Relaxed point defects in LaSb3S6 (P21/c)

Each is one defect in a periodic cell, named by the atoms that it adds and removes. Nearby atoms may have rearranged, and its site needn't be the most stable one. Unless it was free, the lattice is the bulk crystal's, which may come from another functional.

One S vacancy (La8S47Sb24, charge +2), loosely relaxed in r2SCAN:
79
Lattice="8.0179 -10.9925 -0.0223 -8.0179 -10.9925 0.0223 7.7844 0 -11.701" pbc="T T T"
Sb 8.961 -18.653 -11.31
S 12.837 -12.383 -11.282
Sb 8.978 -7.7 -11.29
Sb 4.846 -7.409 -11.287
Sb 12.86 -7.416 -11.331
S 0.652 -12.377 -11.227
S 8.678 -12.44 -11.179
S 4.894 -12.341 -11.248
S 6.663 -17.087 -10.29
S 6.61 -6.04 -10.307
S 2.87 -6.219 -10.19
S 10.926 -6.19 -10.228
Sb 6.812 -21.5 -9.92
Sb 6.775 -10.543 -9.871
La 2.796 -11.161 -9.564
La 10.802 -11.116 -9.536
S 4.847 -19.889 -9.246
S 0.75 -8.967 -9.197
S 4.819 -8.937 -9.244
S 8.752 -8.942 -9.178
S 2.797 -14.455 -8.256
S 6.956 -14.45 -8.314
S 10.831 -14.368 -8.297
S 6.957 -3.447 -8.343
La 4.891 -16.677 -8.044
La 4.89 -5.588 -8.036
Sb 0.851 -16.018 -7.676
Sb 8.908 -15.928 -7.688
S 4.791 -11.82 -7.278
S 1.058 -11.58 -7.297
S 9.09 -11.535 -7.271
S 4.807 -0.767 -7.31
S 6.921 -7.023 -6.393
S 7.02 -17.99 -6.332
S 2.895 -17.929 -6.279
S 3.022 -7.157 -6.288
Sb -1.425 -13.283 -6.162
Sb 2.786 -12.923 -6.221
Sb 2.8 -1.883 -6.188
Sb 6.586 -13.347 -6.13
Sb 9.33 -8.735 -5.604
Sb 5.046 -20.017 -5.509
S 5.006 -15.178 -5.468
Sb 4.65 -8.84 -5.534
S 4.97 -4.142 -5.452
Sb 0.897 -9.014 -5.415
S 0.781 -15.181 -5.334
S 0.89 -4.144 -5.338
S 3.092 -21.254 -4.404
S -1.154 -10.389 -4.43
S 2.941 -10.336 -4.374
Sb 7.013 -5.978 -4.172
Sb -1.019 -6.001 -4.042
La 2.955 -16.416 -3.691
La 3.029 -5.535 -3.712
S 0.888 -18.588 -3.421
S -2.982 -7.619 -3.385
S 0.879 -7.599 -3.364
S 5.09 -7.803 -3.329
S 6.921 -12.736 -2.684
S -1.002 -12.972 -2.475
S 2.885 -13.022 -2.413
S 2.96 -1.912 -2.424
La -3.002 -10.782 -2.077
La 4.83 -10.808 -1.989
Sb 0.968 -11.421 -1.726
Sb 1.127 -0.24 -1.721
S 1.205 -4.88 -1.615
S 1.135 -15.924 -1.506
S -3.139 -15.718 -1.508
S 4.843 -15.729 -1.535
Sb -1.341 -3.076 -0.597
S 7.07 -9.497 -0.495
Sb 2.891 -3.549 -0.48
Sb 2.861 -14.585 -0.414
Sb -1.286 -14.211 -0.367
S -5.141 -9.605 -0.431
S 2.857 -9.577 -0.369
S -0.906 -9.506 -0.412

One S vacancy (La8S47Sb24, charge -2), loosely relaxed in r2SCAN:
79
Lattice="8.0179 -10.9925 -0.0223 -8.0179 -10.9925 0.0223 7.7844 0 -11.701" pbc="T T T"
Sb 9.108 -18.74 -11.386
S 4.857 -12.346 -11.296
S 12.915 -12.275 -11.324
Sb 8.929 -7.629 -11.301
Sb 4.882 -7.413 -11.341
Sb 12.828 -7.357 -11.308
S 8.685 -12.404 -11.198
S 0.585 -12.52 -11.058
S 6.559 -17.02 -10.27
S 6.686 -6.103 -10.298
S 2.939 -6.212 -10.221
S 10.838 -6.177 -10.231
Sb 6.795 -21.577 -10.022
Sb 6.783 -10.522 -9.917
La 2.771 -11.17 -9.56
La 10.829 -11.081 -9.588
S 4.83 -19.918 -9.307
S 0.766 -8.987 -9.255
S 4.833 -8.913 -9.284
S 8.745 -8.942 -9.223
S 10.904 -14.518 -8.306
S 2.794 -14.415 -8.282
S 6.935 -14.425 -8.329
S 6.899 -3.603 -8.323
La 4.843 -16.501 -7.98
La 4.951 -5.738 -7.916
Sb 9.023 -16.144 -7.576
Sb 0.992 -16.326 -7.436
S 4.794 -0.753 -7.401
S 4.744 -11.695 -7.287
S 9.135 -11.582 -7.34
S 1.046 -11.544 -7.292
S 6.968 -17.871 -6.356
S 2.874 -17.747 -6.313
Sb -1.385 -13.358 -6.253
Sb 2.746 -12.968 -6.256
S 7.08 -7.029 -6.35
S 2.733 -6.804 -6.316
Sb 2.861 -1.964 -6.303
Sb 6.618 -13.263 -6.243
Sb 4.995 -19.959 -5.567
Sb 1.048 -8.825 -5.478
S 4.997 -15.017 -5.397
Sb 5.039 -9.42 -5.372
S 4.998 -4.147 -5.406
S 0.82 -15.06 -5.315
S 0.82 -4.034 -5.344
Sb 8.77 -9.697 -4.687
S -1.21 -10.31 -4.485
S 3.215 -21.345 -4.408
S 2.918 -10.244 -4.348
Sb 6.947 -6.138 -4.075
Sb -1.08 -5.899 -4.074
La 2.933 -16.408 -3.743
La 2.959 -5.371 -3.743
S -3.031 -7.555 -3.452
S 4.991 -7.667 -3.415
S 0.86 -7.486 -3.385
S 0.852 -18.642 -3.195
S 7.002 -12.762 -2.618
S -0.986 -12.959 -2.494
S 2.899 -1.963 -2.543
S 2.952 -12.952 -2.41
La -2.999 -10.824 -2.15
La 4.871 -10.676 -2.131
Sb 8.96 -11.244 -2.008
Sb 1.041 -11.371 -1.733
S 4.866 -15.722 -1.598
S 1.152 -15.861 -1.507
S -3.178 -15.684 -1.495
S 1.126 -4.81 -1.538
S 7.091 -9.472 -0.57
Sb 2.961 -14.607 -0.464
Sb -5.167 -14.426 -0.47
S -0.935 -9.511 -0.469
Sb -1.291 -14.205 -0.393
S -5.055 -9.566 -0.41
S 2.845 -9.588 -0.439
Sb -1.114 -3.003 -0.372

One S vacancy (La8S47Sb24, charge -1, atomic moments summing to 0.5 μB), loosely relaxed in r2SCAN:
79
Lattice="8.0179 -10.9925 -0.0223 -8.0179 -10.9925 0.0223 7.7844 0 -11.701" pbc="T T T"
Sb 9.048 -18.692 -11.368
S 4.863 -12.335 -11.273
S 12.909 -12.283 -11.331
Sb 8.926 -7.66 -11.315
Sb 4.875 -7.407 -11.338
Sb 12.835 -7.346 -11.338
S 0.667 -12.368 -11.238
S 8.675 -12.423 -11.202
S 6.595 -17.043 -10.293
S 6.68 -6.102 -10.325
S 2.935 -6.202 -10.217
S 10.86 -6.195 -10.228
Sb 6.762 -21.505 -9.973
Sb 6.783 -10.531 -9.906
La 10.834 -11.099 -9.589
La 2.797 -11.093 -9.544
S 4.828 -19.908 -9.301
S 4.846 -8.894 -9.275
S 0.749 -8.935 -9.232
S 8.752 -8.95 -9.221
S 2.775 -14.455 -8.272
S 10.899 -14.534 -8.274
S 6.947 -14.434 -8.333
S 6.894 -3.602 -8.347
La 4.875 -16.515 -7.983
La 4.954 -5.763 -7.921
Sb 9.024 -16.165 -7.565
Sb 1.024 -16.296 -7.473
S 4.778 -0.757 -7.382
S 4.723 -11.731 -7.313
S 1.017 -11.578 -7.34
S 9.131 -11.589 -7.344
S 6.934 -17.913 -6.341
S 2.877 -17.724 -6.32
Sb -1.374 -13.38 -6.262
Sb 2.741 -12.941 -6.268
S 7.056 -7.085 -6.31
S 2.721 -6.836 -6.315
Sb 2.859 -1.96 -6.284
Sb 6.64 -13.279 -6.239
Sb 4.976 -19.999 -5.488
Sb 1.049 -8.833 -5.471
S 5.007 -15.023 -5.402
S 5.01 -4.195 -5.409
S 0.777 -15.089 -5.321
Sb 5.03 -9.446 -5.33
S 0.802 -4.06 -5.333
Sb 8.944 -9.255 -5.18
S -1.227 -10.332 -4.451
S 2.882 -10.275 -4.353
S 3.101 -21.33 -4.346
Sb 6.932 -6.106 -4.067
Sb -1.092 -5.911 -4.074
La 2.928 -16.35 -3.756
La 2.952 -5.424 -3.737
S 4.988 -7.699 -3.391
S -3.061 -7.538 -3.411
S 0.845 -7.507 -3.38
S 0.916 -18.574 -3.288
S 7.005 -12.787 -2.613
S -0.992 -12.975 -2.484
S 2.951 -12.963 -2.406
S 2.937 -1.979 -2.429
La -2.996 -10.826 -2.139
La 4.891 -10.681 -2.14
Sb 1.051 -0.309 -1.79
Sb 1.04 -11.375 -1.742
S 1.179 -15.859 -1.481
S -3.17 -15.724 -1.487
S 4.896 -15.676 -1.548
S 1.133 -4.84 -1.537
S -0.925 -9.517 -0.457
S 7.11 -9.463 -0.538
Sb -1.254 -3.094 -0.488
Sb 2.927 -14.556 -0.418
Sb -5.138 -14.535 -0.415
Sb -1.277 -14.182 -0.366
S -5.101 -9.582 -0.426
S 2.838 -9.606 -0.439

One La vacancy (La7S48Sb24, charge -3), loosely relaxed in r2SCAN:
79
Lattice="8.0179 -10.9925 -0.0223 -8.0179 -10.9925 0.0223 7.7844 0 -11.701" pbc="T T T"
Sb 9.028 -7.722 -11.379
Sb 12.854 -7.343 -11.363
Sb 9.044 -18.749 -11.326
S 4.834 -12.353 -11.259
Sb 4.891 -7.384 -11.33
S 0.657 -12.388 -11.19
S 8.75 -12.41 -11.178
S 12.888 -12.146 -11.235
S 6.591 -17.054 -10.254
S 2.947 -6.187 -10.253
S 10.872 -6.194 -10.256
S 6.63 -6.064 -10.249
Sb 6.652 -21.589 -9.971
Sb 6.802 -10.551 -9.939
La 10.816 -11.049 -9.57
La 2.806 -11.063 -9.514
S 4.812 -19.859 -9.269
S 4.88 -8.904 -9.297
S 0.761 -8.944 -9.206
S 8.732 -8.92 -9.236
S 6.894 -14.54 -8.351
S 2.839 -14.457 -8.287
S 10.817 -14.533 -8.295
S 6.936 -3.502 -8.349
La 4.859 -16.658 -7.962
La 4.866 -5.65 -7.969
Sb 8.92 -16.207 -7.632
Sb 0.917 -16.042 -7.566
S 4.781 -11.703 -7.407
S 1.098 -11.559 -7.32
S 9.046 -11.648 -7.34
S 4.72 -0.8 -7.349
S 2.77 -6.955 -6.437
S 6.993 -18.018 -6.349
S 2.782 -17.889 -6.28
Sb 2.875 -12.862 -6.287
S 6.972 -6.908 -6.318
Sb 2.761 -2.029 -6.255
Sb 6.773 -13.429 -6.18
Sb -1.428 -13.341 -6.172
Sb 1.234 -8.716 -5.516
Sb 4.938 -20.128 -5.435
S 5.001 -15.148 -5.444
Sb 5.045 -9.05 -5.445
Sb 9.08 -8.742 -5.436
S 0.752 -4.095 -5.419
S 4.98 -4.101 -5.428
S 0.83 -15.025 -5.335
S 2.93 -21.258 -4.355
S -1.397 -10.532 -4.377
S 6.815 -10.395 -4.403
S 3.08 -10.255 -4.374
Sb 6.713 -5.907 -4.062
Sb -0.951 -6.073 -4.035
La 2.964 -16.376 -3.746
S -3.039 -7.613 -3.393
S 0.891 -7.599 -3.358
S 4.938 -7.565 -3.435
S 0.84 -18.456 -3.348
S 7.025 -12.95 -2.465
S -0.983 -13.024 -2.41
S 3.011 -12.985 -2.399
S 2.863 -1.977 -2.441
La -3.077 -10.837 -2.13
La 5.003 -10.743 -2.12
Sb 0.98 -0.382 -1.777
Sb 0.994 -11.465 -1.742
S 4.992 -15.76 -1.559
S 1.299 -15.877 -1.463
S -3.153 -15.683 -1.452
S 0.886 -4.775 -1.38
S -0.917 -9.556 -0.501
S 2.884 -9.526 -0.451
S 7.101 -9.457 -0.482
Sb 2.831 -3.541 -0.472
Sb 3.054 -14.58 -0.415
S -5.105 -9.572 -0.409
Sb -1.018 -3.385 -0.4
Sb -1.393 -14.26 -0.293

One Sb vacancy (La8S48Sb23, charge -3), loosely relaxed in r2SCAN:
79
Lattice="8.0179 -10.9925 -0.0223 -8.0179 -10.9925 0.0223 7.7844 0 -11.701" pbc="T T T"
Sb 9.134 -18.75 -11.367
S 12.899 -12.209 -11.401
Sb 8.998 -7.691 -11.362
S 4.88 -12.344 -11.27
Sb 4.9 -7.434 -11.307
Sb 12.869 -7.335 -11.341
S 0.627 -12.408 -11.207
S 8.712 -12.379 -11.242
S 6.582 -17.031 -10.243
S 2.935 -6.225 -10.189
S 10.863 -6.218 -10.23
S 6.668 -6.124 -10.243
Sb 6.765 -21.538 -10.003
Sb 6.795 -10.56 -9.956
La 10.83 -11.105 -9.613
La 2.8 -11.152 -9.548
S 4.831 -19.927 -9.317
S 8.781 -8.974 -9.267
S 4.853 -8.935 -9.265
S 0.761 -8.973 -9.243
S 6.964 -14.48 -8.344
S 10.857 -14.549 -8.263
S 2.792 -14.425 -8.282
S 6.851 -3.574 -8.308
La 4.854 -16.507 -7.97
La 4.915 -5.762 -7.913
Sb 0.974 -16.227 -7.468
Sb 8.974 -16.198 -7.523
S 9.083 -11.597 -7.394
S 4.725 -0.758 -7.38
S 4.757 -11.67 -7.274
S 1.04 -11.559 -7.338
S 6.907 -17.916 -6.363
S 2.823 -17.695 -6.309
Sb 6.623 -13.22 -6.287
S 6.981 -7.059 -6.279
S 2.799 -6.92 -6.266
Sb 2.8 -1.953 -6.287
Sb -1.411 -13.389 -6.188
Sb 2.772 -12.888 -6.244
Sb 4.9 -20.034 -5.454
S 5.005 -15.004 -5.391
Sb 8.901 -9.03 -5.353
Sb 1.209 -8.889 -5.435
S 4.949 -4.165 -5.403
S 0.758 -15.017 -5.33
S 0.844 -4.122 -5.287
S -1.347 -10.372 -4.421
S 3.01 -21.3 -4.326
S 7.308 -10.52 -4.251
S 2.749 -10.415 -4.281
Sb -1.086 -5.937 -4.097
Sb 6.812 -6.181 -3.967
La 2.92 -16.29 -3.758
La 2.987 -5.483 -3.669
S -3.105 -7.512 -3.415
S 0.84 -7.539 -3.365
S 0.911 -18.527 -3.322
S 4.964 -7.668 -3.285
S -0.985 -12.962 -2.502
S 6.981 -12.96 -2.477
S 2.914 -2.05 -2.474
S 3 -12.939 -2.424
La 5.013 -10.542 -2.42
La -3.05 -10.869 -2.15
Sb 8.891 -11.381 -1.935
Sb 1.139 -11.306 -1.846
S 1.179 -15.822 -1.486
S 4.881 -15.673 -1.509
S 1.171 -4.908 -1.483
S -3.14 -15.706 -1.418
S 7.119 -9.482 -0.563
S 2.894 -9.59 -0.506
S -0.955 -9.507 -0.484
Sb -5.14 -14.512 -0.415
Sb 2.925 -14.513 -0.42
Sb -1.221 -14.157 -0.385
S -5.055 -9.58 -0.383
Sb -1.28 -3.102 -0.27

One Sb vacancy (La8S48Sb23, charge -2, atomic moments summing to 0.7 μB), loosely relaxed in r2SCAN:
79
Lattice="8.0179 -10.9925 -0.0223 -8.0179 -10.9925 0.0223 7.7844 0 -11.701" pbc="T T T"
Sb 9.134 -18.741 -11.37
S 12.906 -12.23 -11.392
S 8.697 -12.384 -11.258
S 4.876 -12.333 -11.284
Sb 8.964 -7.687 -11.348
Sb 4.903 -7.435 -11.314
Sb 12.855 -7.337 -11.33
S 0.641 -12.411 -11.212
S 6.564 -17.015 -10.258
S 6.695 -6.135 -10.255
S 2.941 -6.22 -10.196
S 10.868 -6.215 -10.226
Sb 6.775 -21.537 -10.004
Sb 6.792 -10.559 -9.953
La 2.8 -11.131 -9.558
La 10.828 -11.116 -9.62
S 4.83 -19.93 -9.321
S 8.78 -8.98 -9.258
S 4.859 -8.926 -9.261
S 0.755 -8.962 -9.244
S 6.967 -14.489 -8.35
S 10.863 -14.555 -8.255
S 2.78 -14.426 -8.271
S 6.86 -3.579 -8.306
La 4.85 -16.507 -7.963
La 4.921 -5.764 -7.919
Sb 0.964 -16.219 -7.456
Sb 8.979 -16.195 -7.512
S 9.087 -11.6 -7.389
S 4.725 -0.76 -7.383
S 4.756 -11.676 -7.275
S 1.034 -11.547 -7.343
S 6.906 -17.919 -6.359
S 2.818 -17.704 -6.31
Sb 6.623 -13.221 -6.291
Sb 2.765 -12.866 -6.25
S 6.964 -7.069 -6.274
Sb 2.803 -1.952 -6.283
Sb -1.412 -13.377 -6.193
S 2.803 -6.913 -6.244
Sb 4.901 -20.032 -5.466
S 4.99 -14.988 -5.394
Sb 8.893 -9.044 -5.353
Sb 1.21 -8.883 -5.424
S 4.964 -4.174 -5.389
S 0.757 -15.015 -5.312
S 0.833 -4.108 -5.281
S -1.34 -10.371 -4.436
S 3.006 -21.304 -4.334
S 7.281 -10.521 -4.274
S 2.822 -10.362 -4.298
Sb -1.094 -5.946 -4.092
Sb 6.836 -6.165 -3.986
La 2.921 -16.308 -3.756
La 2.965 -5.441 -3.658
S -3.101 -7.525 -3.414
S 0.842 -7.53 -3.352
S 0.897 -18.539 -3.316
S 4.967 -7.643 -3.252
S -0.986 -12.953 -2.517
S 6.991 -12.98 -2.483
S 2.916 -2.06 -2.479
S 3 -12.947 -2.428
La 5.028 -10.606 -2.372
La -3.048 -10.86 -2.162
Sb 8.897 -11.393 -1.936
Sb 1.154 -11.299 -1.845
S 1.171 -15.824 -1.487
S 4.879 -15.685 -1.506
S 1.156 -4.909 -1.464
S -3.151 -15.722 -1.422
S 7.117 -9.484 -0.566
S 2.892 -9.603 -0.516
S -0.942 -9.502 -0.483
Sb -5.138 -14.517 -0.422
Sb 2.923 -14.521 -0.42
Sb -1.217 -14.141 -0.402
S -5.057 -9.568 -0.39
Sb -1.276 -3.124 -0.276

One interstitial S atom (La8S49Sb24, charge -2), loosely relaxed in r2SCAN:
81
Lattice="8.0179 -10.9925 -0.0223 -8.0179 -10.9925 0.0223 7.7844 0 -11.701" pbc="T T T"
Sb 12.557 -7.577 -11.387
Sb 5.018 -7.521 -11.389
S 8.722 -12.607 -11.339
S 12.92 -12.414 -11.272
Sb 8.855 -7.738 -11.265
S 4.877 -12.461 -11.22
Sb 8.815 -18.046 -11.096
S 0.684 -12.35 -11.136
S 6.261 -17.16 -10.407
S 8.742 -15.706 -10.281
S 6.829 -6.228 -10.28
S 3.245 -6.268 -10.243
S 10.726 -6.278 -10.187
Sb 6.825 -21.384 -9.963
Sb 6.788 -10.732 -9.929
La 10.816 -11.297 -9.593
La 2.797 -11.022 -9.603
S 4.967 -9.023 -9.339
S 12.713 -9.005 -9.308
S 8.767 -9.118 -9.228
S 0.699 -8.744 -9.153
S 6.924 -3.495 -8.365
S 2.844 -14.478 -8.264
S 6.907 -14.405 -8.212
S 10.9 -14.353 -8.211
La 4.82 -16.668 -7.959
La 4.931 -5.609 -7.982
Sb 8.905 -15.897 -7.765
Sb 0.953 -16.094 -7.583
S 4.756 -11.707 -7.384
S 1.04 -11.561 -7.37
S 4.772 -0.726 -7.308
S 9.057 -11.626 -7.243
S 6.958 -18.003 -6.344
S 2.771 -17.868 -6.329
Sb 2.83 -12.82 -6.299
S 6.981 -6.951 -6.348
S 2.889 -6.914 -6.261
Sb -1.378 -13.267 -6.223
Sb 2.817 -1.881 -6.109
Sb 6.769 -13.329 -5.993
Sb 1.2 -8.69 -5.565
Sb 4.987 -20.093 -5.475
Sb 5.008 -9.064 -5.49
Sb 9.06 -8.845 -5.493
S 5.033 -15.159 -5.399
S 5.008 -4.119 -5.426
S 0.79 -15.065 -5.348
S 0.769 -3.891 -5.21
S 2.958 -21.258 -4.359
S -1.32 -10.443 -4.4
S 3.063 -10.268 -4.399
S 6.833 -10.335 -4.424
Sb -1.134 -5.965 -4.081
Sb 6.925 -5.948 -4.089
La 2.972 -16.367 -3.791
La 2.883 -5.355 -3.728
S 0.877 -18.512 -3.4
S -3.066 -7.576 -3.42
S 4.97 -7.562 -3.442
S 0.883 -7.546 -3.409
S -0.996 -13.07 -2.537
S 3.011 -13.073 -2.5
S 7.032 -12.953 -2.514
S 2.9 -2.019 -2.382
La -3.026 -10.945 -2.105
La 5.024 -10.892 -2.121
Sb 1.109 -11.451 -1.837
S 1.205 -15.885 -1.654
Sb 1.154 -0.225 -1.634
S -3.271 -15.807 -1.512
S 4.973 -15.827 -1.546
S 1.114 -4.945 -1.481
S 2.829 -9.841 -0.476
S -5.041 -9.69 -0.495
S -0.856 -9.735 -0.485
S 7.02 -9.419 -0.525
Sb -1.274 -3.243 -0.46
Sb 2.91 -14.611 -0.414
Sb -1.267 -14.259 -0.42
Sb 2.852 -3.613 -0.408

One interstitial S atom (La8S49Sb24, charge -1, atomic moments summing to 0.7 μB), loosely relaxed in r2SCAN:
81
Lattice="8.0179 -10.9925 -0.0223 -8.0179 -10.9925 0.0223 7.7844 0 -11.701" pbc="T T T"
Sb 12.599 -7.575 -11.376
Sb 5.006 -7.511 -11.37
S 8.72 -12.532 -11.293
S 4.895 -12.422 -11.251
S 12.882 -12.394 -11.294
Sb 8.874 -7.707 -11.272
Sb 8.873 -18.247 -11.15
S 0.661 -12.355 -11.148
S 6.358 -17.138 -10.38
S 6.806 -6.207 -10.292
S 8.725 -15.921 -10.243
S 3.184 -6.27 -10.233
S 10.771 -6.259 -10.21
Sb 6.823 -21.419 -9.954
Sb 6.803 -10.685 -9.923
La 10.814 -11.234 -9.579
La 2.81 -11.06 -9.601
S 4.741 -19.948 -9.259
S 4.94 -9.002 -9.323
S 8.767 -9.073 -9.222
S 0.718 -8.808 -9.159
S 6.915 -3.504 -8.378
S 2.854 -14.494 -8.267
S 6.93 -14.467 -8.228
S 10.854 -14.406 -8.235
La 4.84 -16.683 -7.95
La 4.925 -5.616 -7.986
Sb 0.959 -16.109 -7.592
Sb 8.904 -15.973 -7.625
S 4.778 -11.731 -7.385
S 1.058 -11.572 -7.369
S 9.038 -11.633 -7.271
S 4.753 -0.735 -7.332
S 6.967 -18.008 -6.321
S 2.757 -17.87 -6.349
Sb 2.837 -12.847 -6.303
S 6.977 -6.968 -6.349
Sb -1.383 -13.287 -6.239
S 2.885 -6.926 -6.238
Sb 2.808 -1.896 -6.153
Sb 6.751 -13.321 -6.044
Sb 4.964 -20.098 -5.476
Sb 5 -9.06 -5.491
Sb 9.032 -8.862 -5.501
Sb 1.19 -8.715 -5.522
S 5.036 -15.165 -5.402
S 0.782 -15.067 -5.363
S 4.999 -4.126 -5.438
S 0.766 -3.913 -5.179
S 2.95 -21.275 -4.369
S -1.322 -10.436 -4.413
S 3.067 -10.284 -4.389
S 6.839 -10.346 -4.446
Sb -1.137 -5.968 -4.063
Sb 6.938 -5.96 -4.09
La 2.955 -16.394 -3.812
La 2.908 -5.373 -3.714
S 0.872 -18.532 -3.403
S -3.08 -7.588 -3.412
S 4.984 -7.581 -3.423
S 0.884 -7.545 -3.382
S -0.977 -13.006 -2.527
S 2.978 -13.024 -2.507
S 7.026 -12.94 -2.507
S 2.908 -2.002 -2.385
La -3.044 -10.885 -2.122
La 5.027 -10.853 -2.14
Sb 1.07 -11.41 -1.803
S 1.182 -15.875 -1.685
Sb 1.144 -0.248 -1.663
S 4.92 -15.778 -1.549
S -3.214 -15.749 -1.51
S 1.146 -4.937 -1.478
Sb 2.903 -14.576 -0.513
S -5.066 -9.679 -0.475
S -0.87 -9.667 -0.481
S 7.023 -9.42 -0.507
Sb -1.273 -14.22 -0.43
S 2.879 -9.723 -0.449
Sb 2.869 -3.597 -0.409
Sb -1.287 -3.197 -0.433

One interstitial La atom (La9S48Sb24, charge +3), loosely relaxed in r2SCAN:
81
Lattice="8.0179 -10.9925 -0.0223 -8.0179 -10.9925 0.0223 7.7844 0 -11.701" pbc="T T T"
Sb 9.07 -18.922 -11.432
S 4.782 -12.333 -11.323
S 12.932 -12.309 -11.315
Sb 8.964 -7.661 -11.333
Sb 4.903 -7.394 -11.284
Sb 12.832 -7.408 -11.333
S 0.713 -12.423 -11.245
S 8.761 -12.394 -11.141
La 8.747 -15.214 -10.251
S 6.676 -6.062 -10.262
S 6.62 -17.131 -10.189
S 10.899 -6.221 -10.229
S 2.899 -6.263 -10.113
Sb 6.765 -21.544 -9.899
Sb 6.825 -10.436 -9.82
La 10.875 -11.08 -9.555
La 2.787 -11.125 -9.464
S 4.874 -19.899 -9.274
S 0.761 -8.981 -9.213
S 4.864 -8.876 -9.227
S 8.766 -8.905 -9.194
S 6.735 -14.408 -8.365
S 2.774 -14.353 -8.266
S 10.879 -14.439 -8.306
S 6.933 -3.429 -8.327
La 4.813 -16.542 -7.965
La 4.889 -5.585 -7.983
Sb 0.857 -15.982 -7.62
S 9.07 -11.552 -7.354
S 4.703 -11.642 -7.26
S 4.812 -0.696 -7.306
S 0.986 -11.549 -7.227
Sb 0.966 -5.419 -7.179
S 2.808 -17.899 -6.279
S 6.997 -17.883 -6.312
Sb 10.815 -12.858 -6.3
S 6.991 -6.963 -6.313
Sb -1.344 -13.237 -6.156
Sb 6.574 -13.193 -6.245
Sb 2.749 -12.896 -6.179
S 2.755 -6.815 -6.249
Sb 4.975 -20.084 -5.514
Sb 4.924 -9.068 -5.451
Sb 9.125 -8.665 -5.516
S 4.964 -15.059 -5.41
S 5.015 -4.127 -5.401
S 0.798 -15.037 -5.338
Sb 0.971 -8.934 -5.325
S 0.765 -4.006 -5.223
S 3.087 -21.275 -4.398
S 6.677 -10.388 -4.441
S -1.159 -10.342 -4.418
S 2.934 -10.248 -4.302
Sb 6.862 -5.912 -4.074
Sb -1.122 -5.941 -3.969
La 2.936 -16.415 -3.747
La 2.909 -5.277 -3.685
S -3.034 -7.598 -3.41
S 4.913 -7.51 -3.42
S 0.861 -18.499 -3.338
S 0.856 -7.482 -3.302
S 7.069 -12.96 -2.508
S -0.995 -12.929 -2.514
S 3.006 -12.901 -2.527
S 2.946 -2.077 -2.448
La -3.021 -10.792 -2.162
La 5.012 -10.727 -2.124
Sb 1.019 -0.454 -1.855
Sb 1.055 -11.323 -1.676
S 5.044 -15.728 -1.581
S -3.186 -15.761 -1.416
S 1.348 -15.787 -1.396
S 1.059 -4.83 -1.398
Sb 3.282 -14.365 -0.601
Sb -1.528 -14.11 -0.488
S 7.171 -9.522 -0.477
S -5.042 -9.658 -0.36
S 2.87 -9.568 -0.434
S -0.911 -9.524 -0.433
Sb -1.06 -3.24 -0.365
Sb -5.185 -14.481 -0.32

One interstitial Sb atom (La8S48Sb25, charge +5), relaxed in r2SCAN:
81
Lattice="8.0179 -10.9925 -0.0223 -8.0179 -10.9925 0.0223 7.7844 0 -11.701" pbc="T T T"
Sb 9.383 -7.542 -11.614
Sb 5.019 -18.434 -11.39
Sb 8.782 -18.705 -11.321
S 12.871 -12.353 -11.277
S 0.656 -12.487 -11.238
S 8.719 -12.414 -11.109
S 4.935 -12.314 -11.071
S 6.537 -6.376 -10.38
S 6.812 -17.09 -10.306
S 11.108 -6.13 -10.331
S 2.717 -6.043 -10.22
Sb 6.675 -8.866 -9.96
Sb 6.778 -21.478 -9.834
La 10.866 -11.014 -9.577
La 2.738 -11.133 -9.511
Sb 6.551 -11.926 -9.3
S 4.906 -19.808 -9.246
S 0.718 -8.929 -9.158
S 8.975 -8.564 -9.229
S 4.449 -8.674 -9.12
S 6.889 -14.227 -8.403
S 6.936 -3.504 -8.442
S 2.858 -14.432 -8.349
S 10.837 -14.435 -8.271
La 4.911 -16.649 -8
La 4.839 -5.582 -7.962
Sb 0.901 -16.062 -7.698
Sb 9.12 -16.195 -7.506
S 4.827 -11.638 -7.381
S 9.074 -11.465 -7.378
S 4.764 -0.708 -7.364
S 0.988 -11.609 -7.268
S 7.029 -6.94 -6.435
S 2.72 -6.742 -6.367
S 6.967 -17.973 -6.28
S 2.822 -17.885 -6.324
Sb -1.371 -13.235 -6.302
Sb 2.693 -13.041 -6.27
Sb 10.805 -12.84 -6.289
Sb 6.654 -13.328 -6.01
Sb 4.997 -20.039 -5.507
S 4.994 -15.142 -5.461
S 0.876 -14.959 -5.475
Sb 4.913 -9.117 -5.48
Sb 9.195 -8.757 -5.492
Sb 0.921 -8.944 -5.366
S 5.029 -4.075 -5.45
S 0.713 -3.985 -5.346
S 6.685 -10.411 -4.451
S 3.06 -21.265 -4.366
S -1.155 -10.348 -4.42
S 2.974 -10.29 -4.329
Sb 6.84 -5.976 -4.164
Sb -1.104 -6.005 -3.991
La 2.858 -16.405 -3.786
La 2.948 -5.272 -3.783
S 4.93 -7.509 -3.497
S 0.847 -18.519 -3.368
S -3.08 -7.595 -3.405
S 0.895 -7.497 -3.349
S 7.025 -13.06 -2.485
S -0.974 -12.965 -2.477
S 2.88 -13.105 -2.399
S -4.917 -12.986 -2.357
La 4.993 -10.929 -2.196
La -2.999 -10.731 -2.064
Sb 1.187 -0.372 -1.788
Sb 0.967 -11.512 -1.745
S -2.995 -15.797 -1.56
S 0.979 -15.857 -1.451
S 4.687 -15.839 -1.453
S 1.359 -4.91 -1.413
S -0.865 -9.327 -0.587
Sb -1.03 -14.535 -0.54
S 7.122 -9.552 -0.458
S -5.188 -9.761 -0.431
S 3.062 -9.5 -0.438
Sb -4.913 -14.577 -0.35
Sb 2.806 -14.53 -0.294
Sb -1.12 -3.007 -0.246
Sb -3.343 -6.96 -0.009
